Relaxed structures: Ba2AuN2

Films of Ba2AuN2 with (010) faces were cut to different thicknesses. Each has the bulk's composition, and bare surfaces. Indices refer to the conventional cell of the ordered crystal (C2/c). The in-plane lattice was held at the bulk's, and all atoms relaxed.

Ba2AuN2 (C2/c), relaxed in PBEsol:
{"group": "C2/c", "cell": {"a": 15.649, "b": 4.251, "c": 7.266, "beta": 102.23}, "sites": [["Au", "4e", 0, 0.3408, 0.75], ["Ba", "8f", 0.1462, 0.18, 0.1418], ["N", "8f", 0.2271, 0.3606, 0.5225]]}

Ba2AuN2 (C2/c), relaxed in r2SCAN+D4:
{"group": "C2/c", "cell": {"a": 15.799, "b": 4.32, "c": 7.319, "beta": 101.73}, "sites": [["Au", "4e", 0, 0.3268, 0.25], ["Ba", "8f", 0.1475, 0.1852, 0.6455], ["N", "8f", 0.2271, 0.359, 0.0228]]}

The (010) surface of Ba2AuN2 (C2/c), 4.3 Å film, relaxed in r2SCAN:
20
Lattice="7.3616 0.0349 0 -3.283 15.4911 0 0 0 16.069" pbc="T T F"
Ba 3.116 13.075 6.455
N 1.368 11.127 6.589
Ba 1.386 5.073 6.931
N 6.355 4.282 6.959
Ba -0.961 9.922 7.119
Au 1.232 0.357 7.185
Ba 4.781 2.156 7.225
Au 3.361 7.9 7.316
N 0.863 11.89 7.454
N -0.492 3.637 7.984
N 4.57 11.889 8.085
N 3.216 3.637 8.615
Au 0.718 7.626 8.753
Ba -0.703 13.37 8.844
Ba 5.039 5.604 8.95
Au 2.847 15.169 8.884
Ba 2.693 10.453 9.138
N -2.276 11.244 9.11
N 2.711 4.399 9.48
Ba 0.963 2.451 9.614

The (010) surface of Ba2AuN2 (C2/c), 4.3 Å film, relaxed in PBEsol:
20
Lattice="7.2666 0.0006 0 -3.3118 15.2897 0 0 0 16.069" pbc="T T F"
Ba 3.088 12.867 6.464
N 1.376 10.923 6.639
N 6.204 4.184 6.935
Ba 1.339 4.993 6.924
Ba 4.592 2.071 7.228
Ba -0.955 9.774 7.172
Au 1.226 0.334 7.286
Au 3.255 7.797 7.351
N 0.856 11.717 7.471
N -0.555 3.564 7.941
N 4.509 11.726 8.128
N 3.099 3.573 8.598
Au 0.7 7.493 8.719
Ba -0.637 13.219 8.841
Au 2.729 14.956 8.783
Ba 4.909 5.516 8.897
Ba 2.616 10.297 9.145
N -2.249 11.106 9.134
N 2.578 4.368 9.43
Ba 0.867 2.423 9.605

The (010) surface of Ba2AuN2 (C2/c), 4.3 Å film, relaxed in r2SCAN+D4:
20
Lattice="7.3187 0.0319 0 -3.27 15.4446 0 0 0 16.069" pbc="T T F"
Ba 3.113 13.039 6.446
N 1.368 11.092 6.581
Ba 1.377 5.052 6.924
N 6.303 4.26 6.951
Ba -0.956 9.886 7.117
Au 1.235 0.369 7.18
Ba 4.733 2.137 7.221
Au 3.337 7.883 7.307
N 0.863 11.855 7.445
N -0.502 3.624 7.98
N 4.551 11.853 8.089
N 3.185 3.622 8.624
Au 0.712 7.594 8.762
Ba -0.684 13.339 8.848
Au 2.814 15.108 8.889
Ba 5.004 5.591 8.952
Ba 2.672 10.425 9.145
N -2.254 11.217 9.118
N 2.681 4.384 9.488
Ba 0.935 2.438 9.623

The (010) surface of Ba2AuN2 (C2/c), 6.4 Å film, relaxed in r2SCAN:
30
Lattice="7.3616 0.0349 0 -3.283 15.4911 0 0 0 18.1949" pbc="T T F"
Au 3.879 7.772 6.615
N 6.271 4.384 6.749
N 1.488 11.158 6.749
Au 1.839 0.009 6.809
Ba 4.418 2.382 6.804
Ba 3.341 13.16 6.803
Ba 1.406 5.356 7.354
Ba -1.009 10.152 7.353
N -0.569 3.547 7.524
N 0.966 11.96 7.523
N 3.146 3.543 8.591
N 4.614 12.001 8.591
Au 5.522 0.026 8.866
Ba 4.918 5.668 8.97
Ba 2.841 9.875 8.971
Ba 0.802 2.112 9.225
Ba -0.404 13.397 9.224
Au 0.198 7.754 9.329
N 2.574 4.238 9.604
N -2.176 11.271 9.604
N 6.289 4.233 10.671
N 1.471 11.311 10.672
Ba 4.314 2.425 10.841
Ba 3.446 13.12 10.842
N -0.551 3.397 11.446
Ba 1.303 5.399 11.391
Au 3.881 7.771 11.386
Ba -0.904 10.111 11.391
N 0.949 12.114 11.445
Au 1.841 0.009 11.58

The (010) surface of Ba2AuN2 (C2/c), 6.4 Å film, relaxed in PBEsol:
30
Lattice="7.2666 0.0006 0 -3.3118 15.2897 0 0 0 18.1949" pbc="T T F"
N 6.137 4.321 6.734
Au 3.796 7.645 6.721
N 1.452 10.975 6.732
Ba 4.26 2.345 6.774
Ba 3.331 12.95 6.775
Au 1.823 -0.001 6.941
N -0.614 3.555 7.537
Ba 1.398 5.353 7.483
Ba -1.075 9.939 7.484
N 0.936 11.739 7.538
N 3.063 3.484 8.574
N 4.526 11.808 8.573
Au 5.447 0 8.699
Ba 4.902 5.546 8.981
Ba 2.686 9.746 8.977
Ba 0.708 2.099 9.214
Ba -0.387 13.189 9.218
Au 0.164 7.645 9.496
N 2.547 4.162 9.621
N -2.227 11.127 9.621
Ba 4.212 2.293 10.712
N 6.224 4.091 10.658
N 1.362 11.197 10.657
Ba 3.374 12.996 10.711
Au 3.788 7.646 11.254
Ba 1.351 5.301 11.421
Ba -1.032 9.986 11.42
Au 1.814 0 11.474
N -0.526 3.324 11.461
N 0.847 11.96 11.463

The (010) surface of Ba2AuN2 (C2/c), 6.4 Å film, relaxed in r2SCAN+D4:
30
Lattice="7.3187 0.0319 0 -3.27 15.4446 0 0 0 18.1949" pbc="T T F"
Au 3.853 7.746 6.618
N 6.229 4.374 6.745
N 1.479 11.117 6.746
Au 1.828 0.008 6.812
Ba 4.385 2.375 6.791
Ba 3.322 13.117 6.791
Ba 1.395 5.348 7.355
Ba -1.007 10.112 7.355
N -0.571 3.538 7.521
N 0.96 11.922 7.521
N 3.125 3.529 8.59
N 4.583 11.963 8.59
Au 5.49 0.024 8.85
Ba 4.891 5.648 8.972
Ba 2.817 9.844 8.973
Ba 0.792 2.106 9.223
Ba -0.403 13.355 9.222
Au 0.194 7.73 9.345
N 2.559 4.225 9.605
N -2.169 11.235 9.605
N 6.255 4.216 10.673
N 1.454 11.277 10.674
Ba 4.288 2.406 10.839
Ba 3.42 13.087 10.84
N -0.545 3.38 11.45
Ba 1.298 5.38 11.404
Au 3.855 7.746 11.383
Ba -0.908 10.082 11.404
N 0.935 12.082 11.449
Au 1.831 0.008 11.577

The (010) surface of Ba2AuN2 (C2/c), 8.5 Å film, relaxed in r2SCAN:
40
Lattice="7.3616 0.0349 0 -3.283 15.4911 0 0 0 20.3207" pbc="T T F"
N 1.448 11.112 6.527
Au 3.887 7.581 6.624
Ba 3.355 13.079 6.625
N 6.231 4.111 6.697
Ba 4.215 2.187 7.002
Ba -1.018 10.062 7.107
Ba 1.4 5.226 7.298
Au 1.3 0.106 7.395
N 0.991 11.88 7.37
N -0.716 3.485 7.667
N 4.666 11.874 8.339
Au 5.909 0.064 8.602
N 3.058 3.566 8.699
Ba 2.782 9.879 8.84
Au 0.189 7.694 9.007
Ba 4.957 5.54 9.072
Ba -0.267 13.214 9.237
N -2.129 11.131 9.319
N 2.529 4.375 9.624
Ba 0.622 2.429 9.692
Ba 3.457 13.097 10.629
N 1.549 11.151 10.696
N 6.208 4.395 11.002
Ba 4.346 2.312 11.084
Ba -0.878 9.986 11.249
Au 3.889 7.832 11.314
Ba 1.296 5.647 11.481
N 1.02 11.96 11.622
Au -1.83 15.462 11.719
N -0.588 3.652 11.982
N 4.795 12.041 12.653
Au 2.779 15.42 12.925
N 3.087 3.646 12.951
Ba 2.679 10.3 13.023
Ba 5.096 5.464 13.214
Ba -0.136 13.339 13.319
N -2.152 11.415 13.624
Ba 0.724 2.447 13.696
Au 0.191 7.945 13.697
N 2.63 4.414 13.794

The (010) surface of Ba2AuN2 (C2/c), 8.5 Å film, relaxed in PBEsol:
40
Lattice="7.2666 0.0006 0 -3.3118 15.2897 0 0 0 20.3207" pbc="T T F"
N 1.435 10.902 6.569
Ba 3.311 12.86 6.632
Au 3.778 7.4 6.666
N 6.026 3.976 6.802
Ba 4.015 2.072 7.067
Ba -1.014 9.861 7.141
Ba 1.287 5.14 7.401
N 0.972 11.678 7.405
Au 1.241 0.014 7.676
N 6.452 3.388 7.77
N 4.605 11.643 8.339
Au 5.772 0.02 8.563
N 2.921 3.473 8.768
Ba 2.702 9.674 8.82
Ba 4.835 5.451 9.075
Au 0.119 7.572 9.058
Ba -0.216 13.035 9.247
N -2.109 10.967 9.317
N 2.424 4.279 9.684
Ba 0.491 2.356 9.779
Ba 3.464 12.934 10.542
N 1.531 11.011 10.636
N 6.063 4.324 11.003
Ba 4.171 2.255 11.074
Ba -0.88 9.84 11.246
Au 3.836 7.718 11.262
Ba 1.253 5.616 11.501
N 1.033 11.817 11.552
Au -1.817 15.27 11.758
N -0.65 3.647 11.982
N -2.498 11.902 12.551
Au 2.713 15.277 12.645
N 2.983 3.613 12.915
Ba 2.668 10.151 12.92
Ba 4.969 5.429 13.18
Ba -0.06 13.218 13.254
N -2.071 11.314 13.519
Ba 0.643 2.431 13.689
Au 0.177 7.89 13.655
N 2.52 4.388 13.752

The (010) surface of Ba2AuN2 (C2/c), 8.5 Å film, relaxed in r2SCAN+D4:
40
Lattice="7.3187 0.0319 0 -3.27 15.4446 0 0 0 20.3207" pbc="T T F"
N 1.446 11.075 6.526
Au 3.863 7.555 6.624
Ba 3.343 13.041 6.621
N 6.186 4.094 6.694
Ba 4.178 2.17 7.001
Ba -1.011 10.026 7.105
Ba 1.384 5.212 7.294
Au 1.296 0.106 7.421
N 0.992 11.842 7.372
N -0.723 3.473 7.669
N 4.644 11.836 8.337
Au 5.863 0.055 8.613
N 3.031 3.552 8.698
Ba 2.768 9.843 8.84
Au 0.184 7.669 9.014
Ba 4.921 5.524 9.07
Ba -0.258 13.173 9.243
N -2.112 11.093 9.319
N 2.506 4.362 9.624
Ba 0.604 2.424 9.699
Ba 3.445 13.053 10.622
N 1.543 11.114 10.696
N 6.161 4.383 11.002
Ba 4.307 2.304 11.077
Au 3.864 7.807 11.307
Ba -0.872 9.952 11.251
Ba 1.281 5.633 11.481
N 1.017 11.925 11.623
Au -1.814 15.422 11.707
N -0.595 3.64 11.983
N 4.772 12.004 12.652
N 3.057 3.635 12.949
Au 2.753 15.371 12.9
Ba 2.665 10.265 13.027
Ba 5.06 5.45 13.216
Ba -0.129 13.307 13.32
N -2.137 11.382 13.626
Ba 0.705 2.435 13.7
Au 0.185 7.922 13.697
N 2.603 4.402 13.794
